Relaxed surfaces of MgZn7Se8 (F-43m)

Miller indices refer to the conventional cell with roughly a = 11.5 Å. A slab's termination, or an adsorbate's site, needn't be the most stable one. Unless it was free, the lattice is the bulk crystal's, which may come from another functional.

A (110) slab (3 Mg, 24 Se and 21 Zn atoms), relaxed in r2SCAN+rVV10 with the first 16 atoms held:
48
Lattice="8.0287 0 0 0 11.3543 0 0 0 24.405" pbc="T T F"
Zn 0 0 11.174
Zn 4.014 0 11.174
Se 2.006 1.42 11.174
Se 6.022 1.42 11.174
Zn 0 5.677 11.174
Mg 4.014 5.677 11.174
Se 1.958 7.131 11.174
Se 6.071 7.131 11.174
Se 0 9.9 13.132
Zn 2.007 2.839 13.181
Zn 6.022 2.839 13.181
Se 4.014 4.223 13.231
Se 0 4.257 13.181
Zn 2.007 8.516 13.182
Zn 6.021 8.516 13.182
Se 4.014 9.934 13.182
Se 2.079 1.582 6.966
Se 5.95 1.582 6.966
Se 2.001 7.189 7.049
Se 6.028 7.189 7.049
Mg 0 0.34 7.485
Zn 4.014 0.408 7.647
Zn 4.014 6.06 7.643
Zn 0 6.06 7.689
Zn 2.007 2.772 9.075
Zn 6.022 2.772 9.075
Se 4.014 4.189 9.126
Zn 2.002 8.482 9.111
Zn 6.027 8.482 9.111
Se 0 4.209 9.206
Se 0 9.891 9.209
Se 4.014 9.918 9.185
Se 2.011 7.046 15.14
Se 6.018 7.046 15.14
Se 2.051 1.426 15.182
Se 5.977 1.426 15.182
Zn 0 5.63 15.243
Zn 4.014 5.622 15.272
Mg 0 11.281 15.321
Zn 4.014 11.306 15.254
Zn 2.029 3.271 16.703
Zn 6 3.271 16.703
Zn 2.011 8.839 16.723
Zn 6.017 8.839 16.723
Se 0 4.364 17.314
Se 4.014 9.994 17.303
Se 4.014 4.4 17.371
Se 0 9.875 17.447

A (100) slab (2 Mg, 16 Se and 14 Zn atoms), relaxed in r2SCAN+rVV10:
32
Lattice="8.0287 0 0 0 8.0287 0 0 0 25.6743" pbc="T T F"
Zn 6.099 1.962 8.376
Se 1.924 3.826 8.404
Se 6.105 4.203 8.404
Zn 1.93 6.067 8.376
Se 2.005 0.269 8.588
Se 6.024 7.76 8.588
Mg 4.014 4.014 9.9
Zn 0 0 10.04
Zn 4.014 0 10.034
Zn 0 4.014 9.958
Se 8.003 2.028 11.424
Se 0.026 6 11.424
Se 4.04 1.992 11.452
Se 3.989 6.037 11.452
Zn 2.003 2.011 12.804
Zn 6.025 6.018 12.804
Zn 6.025 2.011 12.871
Zn 2.004 6.018 12.871
Se 2.022 0.026 14.222
Se 6.006 8.003 14.222
Se 1.986 3.988 14.25
Se 6.043 4.041 14.25
Zn 4.014 0 15.64
Zn 4.014 4.014 15.635
Zn 0 4.014 15.716
Mg 0 0 15.774
Se 4.283 2.01 17.086
Se 3.746 6.019 17.086
Zn 2.052 2.084 17.298
Se 7.84 2.09 17.27
Se 0.189 5.938 17.27
Zn 5.976 5.944 17.298
